Relaxed point defects in AgAlS2 (I-42d)

Each is one defect in a periodic cell, named by the atoms that it adds and removes. Nearby atoms may have rearranged, and its site needn't be the most stable one. Unless it was free, the lattice is the bulk crystal's, which may come from another functional.

One S vacancy (Ag12Al12S23, charge +2), relaxed in r2SCAN:
47
Lattice="-8.5949 2.865 -5.171 -2.865 8.5949 5.171 2.865 8.5949 -5.171" pbc="T T T"
Ag -5.8 8.267 -7.701
Al -2.476 10.837 -7.256
Ag -6.185 14.594 -7.323
S -4.442 10.181 -6.565
S -7.146 12.53 -6.467
S -7.357 6.899 -6.294
Al -5.349 6.314 -5.676
Ag -2.821 8.701 -5.268
Al -5.698 11.447 -5.135
S -4.48 7.178 -3.854
S -1.111 10.004 -3.887
S -4.452 12.859 -3.926
S -6.867 15.726 -3.904
S 1.181 7.017 -3.783
S -6.886 10.056 -3.845
Al -5.63 14.287 -2.664
Ag -2.862 5.621 -2.581
Al -0.007 8.52 -2.587
Al -5.726 8.613 -2.591
Ag -8.639 11.447 -2.618
Ag -2.817 11.396 -2.565
Ag -2.858 17.258 -2.498
S -1.531 7.426 -1.353
S -7.161 13.197 -1.39
S -1.405 1.762 -1.26
S -7.165 7.408 -1.329
S -10.03 9.818 -1.253
S -4.327 9.796 -1.288
S -1.43 13.16 -1.326
S -4.288 15.493 -1.296
S -4.325 3.987 -1.226
Ag -0.466 16.897 -0.343
Ag -5.722 11.533 -0.052
Ag 0.038 11.466 -0.109
Ag -5.695 5.819 0.028
Ag -0.06 5.97 0.049
Al -8.59 8.588 -0.021
Al -2.884 8.632 -0.01
Al -2.869 14.284 -0.004
Al -2.81 2.915 0.077
S -7.378 10.052 1.221
S -1.67 4.412 1.28
S -4.06 7.23 1.316
S -1.652 10.054 1.251
S -4.055 12.861 1.274
Al -2.854 11.441 2.528
Al -2.879 5.794 2.592

One S vacancy (Ag12Al12S23, charge -2), relaxed in r2SCAN:
47
Lattice="-8.5949 2.865 -5.171 -2.865 8.5949 5.171 2.865 8.5949 -5.171" pbc="T T T"
Ag -5.783 8.553 -7.509
S -4.278 10.44 -6.613
S -7.217 12.656 -6.409
S -7.032 6.661 -6.257
Ag -2.908 8.781 -5.315
Ag -8.526 8.443 -5.155
Al -5.705 11.452 -5.235
Al -5.472 5.398 -4.8
Ag -8.296 3.145 -4.732
S -4.515 12.915 -3.952
S -4.413 7.257 -3.893
S -6.867 10.026 -3.893
S -1.169 10.008 -3.87
S -6.898 15.779 -3.889
S 1.164 7.12 -3.826
Al -6.122 3.357 -3.186
Ag -8.233 5.169 -2.98
Al -5.704 8.563 -2.613
Al 0.007 8.58 -2.559
Ag -2.907 11.429 -2.616
Al -5.69 14.329 -2.641
Al -0.062 14.326 -2.599
Ag -8.583 11.423 -2.545
Ag -2.921 5.715 -2.442
S -7.268 7.362 -1.472
S -4.386 3.963 -1.383
S -7.055 13.116 -1.365
S -4.315 9.746 -1.255
S -10.158 9.818 -1.269
S -1.491 13.149 -1.285
S -4.287 15.515 -1.306
S -1.448 1.648 -1.23
S -1.402 7.401 -1.213
Ag -5.698 5.761 -0.181
Al -8.646 8.597 -0.101
Al -2.932 2.904 -0.031
Al -2.874 8.579 0.037
Ag -0.034 11.49 0.04
Al -2.899 14.332 0.046
Ag -5.7 11.466 0.076
S -7.62 10.14 1.154
S -4.122 7.192 1.31
S -1.705 10.011 1.339
S -1.726 4.257 1.352
S -3.995 12.874 1.391
Ag -5.899 8.819 2.519
Al -2.823 11.429 2.72

One S vacancy (Ag12Al12S23, charge +1, atomic moments summing to 0.5 μB), loosely relaxed in r2SCAN:
47
Lattice="-8.5949 2.865 -5.171 -2.865 8.5949 5.171 2.865 8.5949 -5.171" pbc="T T T"
Ag -5.771 8.289 -7.649
Ag -6.113 14.523 -7.415
Al -2.362 10.56 -7.141
S -4.556 10.336 -6.714
S -7.221 12.59 -6.429
S -7.344 6.869 -6.27
Al -5.276 6.406 -5.715
Ag -2.874 8.67 -5.253
Al -5.713 11.477 -5.184
Ag -8.615 8.808 -5.105
Al -0.004 11.474 -5.121
S -4.447 12.87 -3.966
S -6.835 15.751 -3.904
S 1.167 7.019 -3.772
S -4.456 7.171 -3.821
S -1.137 10.002 -3.83
S -6.864 10.076 -3.846
Al -5.598 14.291 -2.681
Al -0.024 8.529 -2.571
Al -5.714 8.622 -2.59
Ag -8.633 11.442 -2.573
Ag -2.864 11.398 -2.575
Ag -3 17.338 -2.563
Ag -2.863 5.589 -2.513
S -7.165 7.399 -1.356
S -7.146 13.229 -1.416
S -4.345 3.936 -1.27
S -1.521 7.414 -1.311
S -10.059 9.778 -1.295
S -4.322 9.787 -1.265
S -1.433 13.134 -1.324
S -4.254 15.448 -1.3
S -1.41 1.701 -1.236
Ag -0.312 16.968 -0.192
Ag -5.632 5.797 -0.054
Ag 0.024 11.505 -0.058
Ag -5.686 11.6 -0.062
Al -8.572 8.612 -0.05
Al -2.889 8.618 0.021
Al -2.857 14.267 -0.004
S -7.457 10.188 1.071
S -1.711 4.391 1.254
S -4.102 7.251 1.343
S -1.653 10.044 1.277
S -4.023 12.862 1.319
Al -2.919 5.77 2.56
Al -2.865 11.404 2.572

One S vacancy (Ag12Al12S23, charge -1, atomic moments summing to 0.5 μB), relaxed in r2SCAN:
47
Lattice="-8.5949 2.865 -5.171 -2.865 8.5949 5.171 2.865 8.5949 -5.171" pbc="T T T"
Ag -5.731 8.783 -7.888
Al -3.088 11.473 -7.681
S -7.2 7.061 -6.626
S -7.061 12.636 -6.591
S -4.309 10.141 -6.287
Al -6.018 5.701 -5.235
Al -5.8 11.421 -5.171
Al -5.801 17.167 -5.192
Al 0.049 11.461 -5.11
Ag -7.467 3.497 -4.96
Ag -2.826 8.433 -5.047
S 1.154 7.247 -4.001
S -4.726 7.102 -3.91
S -1.199 10.03 -3.857
S -4.611 12.874 -3.883
S -6.963 15.729 -3.908
S -7.026 10.066 -3.836
Ag -7.378 5.078 -2.811
Ag -2.946 5.777 -2.592
Al -5.825 8.584 -2.617
Al 0.015 8.585 -2.607
Ag -2.905 11.466 -2.578
Al -5.774 14.328 -2.596
Al -0.06 14.338 -2.578
Ag -8.72 11.546 -2.428
S -7.289 7.365 -1.393
S -4.293 15.5 -1.355
S -4.266 3.944 -1.312
S -1.457 7.437 -1.296
S -4.38 9.748 -1.313
S -1.469 13.141 -1.267
S -7.209 13.218 -1.257
S -1.311 1.671 -1.157
S -10.154 9.831 -1.182
Ag -5.785 5.65 -0.168
Ag 0.035 11.347 -0.094
Ag -0.084 5.656 0.048
Al -2.924 8.59 -0.015
Ag -5.848 11.42 0.01
Al -2.902 14.34 0.01
S -4.119 7.153 1.269
S -7.555 10.023 1.327
S -1.763 10.052 1.263
S -4.128 12.892 1.255
S -1.688 4.262 1.434
Ag -5.692 8.752 2.62
Al -2.931 11.501 2.584

One S vacancy (Ag12Al12S23, charge -3, atomic moments summing to 0.4 μB), relaxed in r2SCAN:
47
Lattice="-8.5949 2.865 -5.171 -2.865 8.5949 5.171 2.865 8.5949 -5.171" pbc="T T T"
Ag -5.796 8.552 -7.524
S -4.295 10.403 -6.607
S -7.249 12.628 -6.385
S -7.065 6.679 -6.29
Ag -2.949 8.741 -5.265
Al -5.704 11.438 -5.244
Ag -8.532 8.455 -5.135
Ag -8.614 14.379 -5.128
Ag -8.25 3.302 -4.8
Al -5.611 5.312 -4.822
S -4.498 12.902 -3.967
S 1.169 7.121 -3.851
S -4.485 7.21 -3.911
S -6.876 10.036 -3.879
S -1.156 9.982 -3.878
S -6.881 15.793 -3.896
Al -6.211 3.421 -3.194
Ag -8.101 5.194 -2.816
Al -5.664 14.336 -2.665
Al -5.699 8.569 -2.616
Al 0.011 8.557 -2.565
Ag -2.886 11.42 -2.632
Al -0.027 14.306 -2.608
Ag -2.977 5.702 -2.459
Ag -8.58 11.444 -2.485
S -7.239 7.446 -1.397
S -7.045 13.168 -1.394
S -1.429 1.626 -1.251
S -4.347 3.923 -1.344
S -10.155 9.801 -1.28
S -4.304 9.757 -1.258
S -1.489 13.148 -1.298
S -4.275 15.52 -1.31
S -1.423 7.382 -1.239
Ag -5.684 5.745 -0.227
Al -8.626 8.662 -0.063
Al -2.889 2.887 -0.019
Al -2.871 8.573 0.026
Ag -5.783 11.465 0.05
Al -2.899 14.326 0.041
S -7.62 10.157 1.24
S -4.1 7.169 1.295
S -1.701 10.01 1.319
S -1.69 4.231 1.378
S -4.014 12.862 1.363
Ag -5.87 8.791 2.487
Al -2.835 11.426 2.691

One Al vacancy (Ag12Al11S24, charge -3), relaxed in r2SCAN:
47
Lattice="-8.5949 2.865 -5.171 -2.865 8.5949 5.171 2.865 8.5949 -5.171" pbc="T T T"
Ag -5.739 11.459 -10.269
Al -2.878 11.373 -7.775
Ag -5.64 8.692 -7.665
Ag -5.796 14.203 -7.665
S -7.175 6.926 -6.477
S -4.334 10.437 -6.502
S -7.17 12.556 -6.434
Ag -3.036 8.713 -5.345
Al -5.72 5.754 -5.194
Al -0.054 11.47 -5.175
Al -5.714 17.135 -5.179
Ag -8.531 8.669 -4.978
Ag -2.916 14.222 -4.962
S -6.855 4.3 -3.918
S -4.562 7.159 -3.877
S -6.8 10.025 -3.896
S -1.241 10.026 -3.932
S -4.641 12.855 -3.876
S -6.901 15.759 -3.867
S 1.13 7.179 -3.847
Ag -8.463 11.377 -2.665
Ag -2.948 11.524 -2.661
Ag -2.87 5.758 -2.576
Al -5.828 8.591 -2.613
Al 0.003 8.715 -2.553
Al -5.634 14.307 -2.636
Al 0.01 14.308 -2.562
Ag -2.9 17.165 -2.581
S -1.446 1.703 -1.288
S -4.289 4.041 -1.342
S -7.154 7.335 -1.265
S -1.428 7.421 -1.299
S -4.293 9.701 -1.292
S -10.023 9.757 -1.273
S -7.165 13.209 -1.327
S -1.431 13.166 -1.256
S -4.331 15.539 -1.217
Ag 0.059 11.382 -0.126
Ag -5.696 11.5 -0.13
Al -2.851 8.576 -0.003
Al -2.865 14.361 0.014
S -7.363 10.028 1.2
S -1.711 4.292 1.284
S -4.023 7.147 1.31
S -1.695 10.003 1.325
S -4.028 12.882 1.283
Al -2.854 11.455 2.59

One interstitial S atom (Ag12Al12S25, charge -2), loosely relaxed in r2SCAN:
49
Lattice="-8.5949 2.865 -5.171 -2.865 8.5949 5.171 2.865 8.5949 -5.171" pbc="T T T"
Al -2.724 11.295 -7.729
Ag -5.974 9.244 -7.487
S -7.151 12.689 -6.478
S -4.164 10.264 -6.31
S -7.686 6.445 -5.652
Ag -8.346 8.798 -5.519
Ag -2.61 8.469 -5.227
Al -5.704 11.512 -5.201
Ag -8.539 14.405 -5.193
Al -5.721 5.658 -5.096
S 1.044 7.525 -4.1
S -4.508 7.176 -3.953
S -6.88 10.103 -3.889
S -1.25 10.154 -3.861
S -4.525 12.912 -3.921
S -6.665 15.765 -3.892
S -6.748 4.1 -3.789
Ag -8.631 5.688 -2.821
Al -5.717 8.58 -2.687
Ag -2.899 5.755 -2.576
Al -0.049 8.724 -2.621
Ag -8.709 11.41 -2.589
Ag -3.022 11.429 -2.571
Al -5.633 14.344 -2.57
Al -0.067 14.294 -2.637
Ag -2.965 17.061 -2.421
S -7.174 7.39 -1.475
S -1.504 13.102 -1.466
S -1.522 1.674 -1.419
S -7.26 13.217 -1.425
S -4.282 4.001 -1.294
S -1.453 7.478 -1.349
S -10.064 9.69 -1.285
S -4.354 9.711 -1.305
S -4.174 15.263 -1.167
Ag -5.865 11.491 -0.164
Ag -5.753 5.746 -0.117
Al -8.516 8.551 -0.073
Ag -11.362 11.619 -0.116
Al -2.82 2.855 -0.025
Al -2.922 8.557 0.02
Al -2.628 14.063 0.323
S -1.73 4.399 1.191
S -7.308 9.933 1.24
S -4.124 7.131 1.258
S -1.786 9.937 1.298
S -4.296 12.799 1.273
S -1.189 13.042 1.788
Al -2.789 11.63 2.585

One interstitial S atom (Ag12Al12S25, charge -1, atomic moments summing to 0.8 μB), relaxed in r2SCAN:
49
Lattice="-8.5949 2.865 -5.171 -2.865 8.5949 5.171 2.865 8.5949 -5.171" pbc="T T T"
Al -2.824 11.372 -7.769
Ag -6.046 8.772 -7.268
S -7.152 12.662 -6.484
S -4.279 10.266 -6.417
S -7.425 6.844 -5.979
Ag -2.701 8.529 -5.276
Al -5.713 11.503 -5.171
Al -5.702 5.744 -5.122
S -6.82 4.219 -3.873
S -4.494 7.219 -3.924
S 1.155 7.358 -3.902
S -6.884 10.105 -3.856
S -1.178 10.098 -3.935
S -4.5 12.874 -3.895
S -6.636 15.735 -3.877
Ag -8.588 5.68 -2.719
Ag -2.979 5.704 -2.567
Al -5.71 8.607 -2.642
Al -0.046 8.685 -2.626
Ag -2.983 11.298 -2.643
Al -5.582 14.335 -2.553
Al -0.019 14.286 -2.635
Ag -8.67 11.399 -2.51
Ag -2.848 17.14 -2.456
S -1.531 13.075 -1.561
S -1.395 1.75 -1.399
S -7.163 7.415 -1.43
S -1.519 7.488 -1.402
S -7.229 13.248 -1.402
S -4.342 3.999 -1.274
S -10.077 9.691 -1.246
S -4.384 9.767 -1.248
S -4.138 15.362 -1.187
Ag 0 0.106 -0.061
Al -2.807 2.872 -0.07
Ag -5.781 5.766 -0.067
Ag 0.045 11.424 -0.105
Ag -5.905 11.544 -0.07
Ag -0.105 6.034 0.033
Al -8.514 8.567 -0.036
Al -2.941 8.557 -0.007
Al -2.674 14.113 0.198
S -1.667 4.326 1.233
S -4.089 7.109 1.258
S -1.747 9.868 1.305
S -7.348 9.977 1.288
S -4.265 12.867 1.285
S -1.115 12.907 1.44
Al -2.749 11.618 2.47

One interstitial Ag atom (Ag13Al12S24, charge +1), loosely relaxed in r2SCAN:
49
Lattice="-8.5949 2.865 -5.171 -2.865 8.5949 5.171 2.865 8.5949 -5.171" pbc="T T T"
Al -2.897 11.458 -7.747
Ag -5.973 8.758 -7.629
S -6.965 12.365 -6.779
S -7.25 6.875 -6.464
S -4.24 10.177 -6.449
Ag -7.057 14.288 -5.481
Al -5.777 5.715 -5.183
Ag 2.795 8.584 -5.16
Al -5.706 11.339 -5.204
Ag -2.869 8.531 -5.063
Al -0.101 11.463 -5.139
Ag -2.906 14.343 -5.117
S 1.043 7.151 -3.952
S -6.935 4.26 -3.913
S -4.626 7.136 -3.867
S -6.945 10.004 -3.894
S -4.634 12.879 -3.915
S -1.268 10.051 -3.826
S -6.877 15.927 -3.747
Ag -8.485 5.893 -2.772
Al -0.136 8.543 -2.628
Al -5.768 8.593 -2.587
Ag -8.65 11.424 -2.621
Ag -2.965 11.475 -2.572
Al -5.765 14.297 -2.559
Al -0.065 14.359 -2.581
Ag -2.937 17.193 -2.586
Ag -2.95 5.739 -2.538
S -4.381 4.052 -1.255
S -1.492 7.416 -1.252
S -7.194 7.453 -1.255
S -10.088 9.782 -1.281
S -4.36 9.783 -1.294
S -7.245 13.145 -1.345
S -1.546 13.178 -1.332
S -4.38 15.515 -1.305
S -1.547 1.671 -1.232
Ag -0.064 5.711 0.028
Al -2.935 8.618 -0.005
Al -8.587 8.708 -0.009
Ag -5.764 11.52 -0.043
Al -3 14.308 -0.031
Ag -0.739 12.286 0.866
S -1.783 4.303 1.316
S -4.095 7.195 1.305
S -7.409 10.093 1.286
S -4.135 12.9 1.326
S -1.787 10.021 1.353
Al -3.018 11.424 2.633

One interstitial Al atom (Ag12Al13S24, charge +3), loosely relaxed in r2SCAN:
49
Lattice="-8.5949 2.865 -5.171 -2.865 8.5949 5.171 2.865 8.5949 -5.171" pbc="T T T"
Ag -5.432 8.403 -7.311
S -7.199 6.902 -6.47
S -7.075 12.638 -6.518
S -4.279 10.355 -6.436
Al -5.775 5.738 -5.145
Ag -2.927 8.654 -5.104
Ag 2.726 8.839 -5.073
Al -5.753 11.457 -5.125
Ag -2.893 14.302 -5.143
Al -8.629 17.213 -4.806
S -6.957 15.76 -4.01
S -6.908 4.284 -3.874
S 1.168 7.072 -3.926
S -4.576 7.167 -3.889
S -6.945 9.997 -3.894
S -1.099 9.977 -3.9
S -4.584 12.916 -3.839
Ag -3.057 11.12 -2.926
Ag -8.435 11.692 -2.877
Al -5.703 2.903 -2.58
Ag -8.554 5.761 -2.643
Ag -2.913 5.755 -2.584
Al -5.736 8.59 -2.592
Al 0.003 8.628 -2.496
Al -5.771 14.262 -2.501
S -1.495 1.736 -1.336
S -4.316 4.08 -1.272
S -7.15 7.386 -1.317
S -1.433 7.409 -1.306
S -4.35 9.766 -1.268
S -7.209 13.142 -1.252
S -4.384 15.569 -1.33
S -10.154 9.722 -1.122
S -1.351 13.211 -1.118
Al -2.886 2.899 -0.019
Ag -0.045 5.714 -0.005
Al -8.432 8.613 -0.021
Al -2.911 8.553 -0.04
Ag -5.774 11.441 0.002
Al -3.084 14.331 -0.027
Ag -0.036 11.093 0.051
S -1.686 4.281 1.309
S -4.088 7.146 1.288
S -7.409 10.026 1.336
S -1.805 9.964 1.337
S -4.127 12.889 1.283
Al -2.883 5.725 2.469
Ag -5.711 8.593 2.585
Al -2.919 11.486 2.565

One interstitial Al atom (Ag12Al13S24, charge +2, atomic moments summing to 0.5 μB), loosely relaxed in r2SCAN:
49
Lattice="-8.5949 2.865 -5.171 -2.865 8.5949 5.171 2.865 8.5949 -5.171" pbc="T T T"
Ag -5.415 8.356 -7.371
S -7.119 12.607 -6.49
S -7.184 6.899 -6.437
S -4.272 10.313 -6.433
Al -5.73 5.726 -5.159
Ag -2.889 14.318 -5.185
Ag -2.847 8.639 -5.128
Al -5.736 11.438 -5.145
Al -8.684 17.389 -4.646
S 0.949 7.355 -4.119
S -6.817 15.566 -4.073
S -6.872 4.283 -3.87
S -4.544 7.177 -3.91
S -6.928 10.006 -3.875
S -4.519 12.852 -3.867
S -1.171 10.085 -3.842
Ag -3.113 11.129 -2.803
Ag -8.502 11.606 -2.774
Al -5.708 2.851 -2.587
Ag -8.605 5.681 -2.641
Ag -2.916 5.762 -2.568
Al -5.726 8.573 -2.603
Al -5.749 14.223 -2.593
Al -0.054 8.653 -2.523
S -7.154 7.356 -1.376
S -4.41 15.546 -1.394
S -1.501 1.76 -1.34
S -4.32 4.062 -1.301
S -1.45 7.418 -1.286
S -7.179 13.123 -1.272
S -4.385 9.727 -1.207
S -10.102 9.703 -1.147
S -1.335 13.278 -1.054
Al -3.111 14.377 -0.051
Ag -0.041 0.257 0.011
Al -2.9 2.913 -0.008
Ag -0.029 5.739 0.014
Al -8.446 8.52 -0.015
Al -2.914 8.542 0.005
Ag -0.056 11.181 0.052
Ag -5.764 11.472 0.053
S -1.687 4.288 1.31
S -4.083 7.118 1.312
S -7.42 9.989 1.307
S -1.792 9.972 1.347
S -4.097 12.92 1.299
Al -2.871 5.714 2.527
Ag -5.707 8.599 2.58
Al -2.899 11.502 2.576

S in place of one Ag atom (Ag11Al12S25, charge +1), relaxed in r2SCAN:
48
Lattice="-8.5949 2.865 -5.171 -2.865 8.5949 5.171 2.865 8.5949 -5.171" pbc="T T T"
Ag -5.791 8.608 -7.88
Ag -5.711 14.351 -7.694
S -4.348 10.297 -6.565
S -7.147 6.921 -6.485
S -7.17 12.648 -6.459
Ag -2.905 8.651 -5.265
Al -5.664 5.754 -5.212
Al -5.731 11.449 -5.195
Ag -8.575 8.606 -5.138
Al -0.104 11.527 -5.085
Ag -8.582 14.322 -5.11
S 2.255 9.066 -4.912
S 1.118 7.241 -4.004
S -6.85 4.376 -3.897
S -4.504 7.187 -3.922
S -6.869 10.009 -3.886
S -1.245 10.026 -3.888
S -4.539 12.878 -3.919
S -6.874 15.754 -3.879
Ag -2.936 17.036 -2.732
Al -5.733 2.859 -2.639
Ag -2.875 5.756 -2.597
Al -5.692 8.582 -2.595
Al -0.038 8.668 -2.567
Ag -2.915 11.465 -2.563
Al -5.73 14.286 -2.625
Ag -8.566 11.336 -2.493
S -4.293 4.04 -1.333
S -7.09 7.399 -1.282
S -1.404 7.397 -1.314
S -4.276 9.747 -1.265
S -7.15 13.126 -1.322
S -1.401 13.103 -1.31
S -4.329 15.461 -1.287
S -1.532 1.624 -1.237
S -10.019 9.747 -1.201
Al -2.893 14.231 -0.102
Ag -5.672 5.733 0.042
Al -8.554 8.57 -0.029
Al -2.838 8.56 -0.007
Ag -5.712 11.466 -0.013
S -1.668 4.282 1.298
S -3.969 7.136 1.323
S -1.63 9.946 1.321
S -7.384 10.019 1.289
S -4 12.864 1.336
Al -2.734 11.43 2.53
Al -2.781 5.726 2.641

S in place of one Al atom (Ag12Al11S25, charge +2, atomic moments summing to 0.7 μB), loosely relaxed in r2SCAN:
48
Lattice="-8.5949 2.865 -5.171 -2.865 8.5949 5.171 2.865 8.5949 -5.171" pbc="T T T"
Ag -5.664 8.462 -7.829
Ag -5.783 14.189 -7.687
S -4.198 10.066 -6.651
S -7.158 6.897 -6.475
S -7.19 12.542 -6.269
Al -5.733 5.721 -5.169
Ag -2.769 8.686 -5.171
S -5.882 11.389 -5.152
Al 0.016 11.45 -5.153
Ag -8.594 2.911 -5.134
S -7.021 10.072 -3.968
S -6.836 15.728 -3.958
S -4.511 7.181 -3.939
S -6.891 4.299 -3.845
S 1.227 7.14 -3.846
S -1.117 10.038 -3.773
S -4.444 13.03 -3.794
Al -5.669 2.85 -2.62
Ag -2.939 5.666 -2.56
Al -0.052 8.463 -2.592
Al -5.654 8.582 -2.632
Ag -8.66 11.47 -2.557
Ag -2.869 11.542 -2.601
Al -5.718 14.381 -2.52
S -7.2 7.481 -1.441
S -1.434 1.688 -1.285
S -1.48 7.371 -1.277
S -10.052 9.804 -1.286
S -4.301 9.808 -1.336
S -7.172 13.147 -1.318
S -1.444 13.176 -1.291
S -4.27 15.556 -1.253
S -4.339 4.015 -1.217
Ag -0.101 5.609 -0.067
Al -8.568 8.636 -0.057
Ag -5.79 5.845 -0.041
Al -2.9 8.602 -0.022
Ag -5.714 11.485 -0.009
Al -2.864 14.333 0.032
Ag -0.084 11.573 0.126
S -4.053 7.157 1.268
S -7.362 10.019 1.254
S -1.71 10.026 1.273
S -4.053 12.905 1.301
S -1.675 4.24 1.378
Al -2.868 5.745 2.575
Ag -5.702 8.6 2.585
Al -2.889 11.46 2.582

Ag in place of one S atom (Ag13Al12S23, charge +1), relaxed in r2SCAN:
48
Lattice="-8.5949 2.865 -5.171 -2.865 8.5949 5.171 2.865 8.5949 -5.171" pbc="T T T"
Ag -5.68 8.553 -7.696
Ag -6.096 14.609 -7.392
S -4.259 10.294 -6.487
S -7.113 12.562 -6.508
S -7.132 6.871 -6.428
Al -5.679 5.701 -5.154
Ag -8.537 8.636 -5.223
Ag -2.854 8.586 -5.186
Al -5.676 11.438 -5.157
Ag -8.529 14.311 -5.245
Al -5.707 17.2 -5.139
Ag -7.396 4.316 -3.859
S -4.536 7.148 -3.871
S -6.877 10.023 -3.886
S -1.15 10.021 -3.897
S -4.533 12.897 -3.883
S -6.89 15.746 -3.883
S 1.171 7.068 -3.819
Al -5.692 2.884 -2.603
Ag -2.835 5.722 -2.608
Al -5.709 8.594 -2.596
Al -0.013 8.564 -2.612
Ag -8.561 11.472 -2.605
Ag -2.849 11.458 -2.584
Al -5.708 14.321 -2.583
S -1.371 1.747 -1.254
S -4.279 4.06 -1.308
S -7.139 7.427 -1.276
S -1.431 7.418 -1.304
S -9.987 9.78 -1.302
S -4.279 9.764 -1.308
S -7.135 13.128 -1.288
S -1.398 13.152 -1.313
S -4.27 15.493 -1.289
Ag -0.346 16.912 -0.326
Al -2.871 2.886 0.004
Ag -5.693 5.731 0.016
Al -2.847 8.606 -0.011
Ag -5.694 11.444 -0.011
Al -2.862 14.278 -0.011
S -1.687 4.368 1.229
S -4.042 7.202 1.298
S -7.387 10.038 1.3
S -1.643 10.033 1.265
S -4.023 12.859 1.291
Al -2.863 5.763 2.565
Al -2.801 11.462 2.558
Ag -5.688 8.637 2.653

Ag in place of one S atom (Ag13Al12S23, charge +3), loosely relaxed in r2SCAN:
48
Lattice="-8.5949 2.865 -5.171 -2.865 8.5949 5.171 2.865 8.5949 -5.171" pbc="T T T"
Ag -5.822 8.31 -7.688
Ag -6.201 14.575 -7.314
Al -2.451 10.793 -7.167
S -4.476 10.229 -6.584
S -7.189 12.551 -6.418
S -7.38 6.96 -6.265
Al -5.343 6.476 -5.662
Ag -2.855 8.796 -5.251
Al -5.706 11.486 -5.123
Al -5.701 17.076 -5.134
S -1.113 10.026 -3.874
S -4.429 12.853 -3.894
S -6.891 15.702 -3.854
S 1.191 7.06 -3.766
S -4.442 7.232 -3.821
S -6.854 10.046 -3.843
Ag -8.983 11.027 -3.078
Al -5.57 14.316 -2.666
Ag -2.889 5.625 -2.565
Al -0.021 8.538 -2.564
Al -5.732 8.609 -2.555
Al -0.096 14.354 -2.59
Ag -2.828 11.351 -2.539
Ag -2.742 17.198 -2.353
S -1.571 7.457 -1.35
S -7.223 13.346 -1.437
S -7.164 7.369 -1.323
S -1.486 13.162 -1.303
S -1.38 1.784 -1.214
S -4.313 3.985 -1.218
S -4.382 9.824 -1.242
S -4.31 15.536 -1.247
S -10.092 9.716 -1.149
Ag -8.443 11.53 -0.37
Ag -0.378 16.99 -0.24
Ag 0.009 11.512 -0.098
Ag -5.628 11.697 -0.131
Ag -5.682 5.792 0.037
Al -2.917 8.665 -0.003
Al -2.874 14.328 0.032
Al -2.804 2.937 0.105
Ag -0.098 6.015 0.055
S -1.669 4.434 1.311
S -4.073 7.235 1.32
S -7.338 9.958 1.302
S -1.676 10.09 1.253
S -4.042 12.909 1.325
Al -2.851 11.473 2.57

Ag in place of one S atom (Ag13Al12S23, charge -1), relaxed in r2SCAN:
48
Lattice="-8.5949 2.865 -5.171 -2.865 8.5949 5.171 2.865 8.5949 -5.171" pbc="T T T"
Ag -5.488 8.817 -7.814
Al -3.072 11.565 -7.439
Ag -4.818 13.612 -7.2
S -7.166 7.198 -6.719
S -7.086 12.525 -6.422
S -4.171 10.078 -6.108
Al -5.851 5.712 -5.605
Ag -8.458 14.312 -5.229
Ag -8.575 8.577 -5.05
Al -5.737 11.313 -5.046
Ag -2.758 8.22 -4.936
Ag -7.022 3.927 -4.323
S -4.764 6.99 -3.958
S 1.22 7.126 -3.92
S -1.096 9.96 -3.904
S -4.456 12.847 -3.934
S -6.83 15.765 -3.92
S -7.015 10.077 -3.701
Ag -2.891 5.784 -2.719
Al -5.781 8.536 -2.664
Al -5.566 14.358 -2.689
Al 0.067 8.559 -2.583
Ag -2.837 11.36 -2.596
Ag -9.482 12.14 -1.777
S -1.459 1.849 -1.46
S -10.01 9.669 -1.38
S -1.395 13.093 -1.353
S -6.969 13.242 -1.433
S -4.132 15.567 -1.418
S -7.167 7.424 -1.275
S -1.401 7.375 -1.326
S -4.314 9.687 -1.344
S -4.197 4.045 -1.236
Ag -0.473 16.957 -0.579
Al -2.834 8.574 -0.058
Ag -5.818 11.391 -0.068
Al -2.818 14.309 -0.091
Al -2.789 2.88 0.044
Ag -5.636 5.756 -0.039
Al -8.561 8.648 0.007
S -4.093 12.927 1.135
S -1.704 10.113 1.16
S -3.961 7.154 1.296
S -7.581 10.175 1.333
S -1.534 4.134 1.399
Ag -5.73 8.75 2.409
Al -2.794 5.608 2.498
Al -2.829 11.599 2.456

Ag in place of one S atom (Ag13Al12S23, charge -3), loosely relaxed in r2SCAN:
48
Lattice="-8.5949 2.865 -5.171 -2.865 8.5949 5.171 2.865 8.5949 -5.171" pbc="T T T"
Al -3.279 11.134 -7.862
Ag -5.788 14.173 -7.778
S -7.123 7.202 -6.828
S -7.172 12.431 -6.426
S -4.279 10.011 -6.14
Al -6.142 5.52 -5.647
Al -0.021 11.304 -5.169
Ag -8.441 14.274 -5.212
Ag -8.512 8.494 -5.144
Al -5.738 11.274 -5.076
Ag -2.668 8.382 -5.038
Ag -7.513 3.686 -4.495
S -4.686 7.133 -4.032
S 0.966 7.12 -3.948
S -4.567 12.872 -3.946
S -6.914 15.799 -3.907
Ag -8.019 18.313 -3.814
S -1.198 9.993 -3.734
S -7.037 10.057 -3.733
Ag -5.99 5.214 -2.936
Al -5.805 8.536 -2.661
Al -5.716 14.345 -2.676
Ag -3.104 5.614 -2.619
Ag -2.977 11.461 -2.552
Al -0.006 14.213 -2.616
Al -0.072 8.456 -2.535
Ag -9.748 11.987 -1.876
S -9.753 9.509 -1.72
S -7.114 13.195 -1.447
S -4.22 15.438 -1.388
S -4.38 3.735 -1.293
S -1.534 7.277 -1.278
S -4.366 9.677 -1.326
S -1.436 13.092 -1.258
S -7.136 7.388 -1.225
S -1.302 1.615 -1.126
Ag -5.641 5.618 -0.097
Ag -5.864 11.457 -0.142
Al -2.933 8.521 -0.033
Al -8.61 8.701 0.04
Al -2.969 14.204 0.028
S -1.812 10.099 1.085
S -1.74 4.174 1.249
S -4.064 7.084 1.301
S -4.173 12.781 1.292
S -7.296 9.973 1.362
Ag -5.583 8.659 2.659
Al -2.833 11.447 2.65
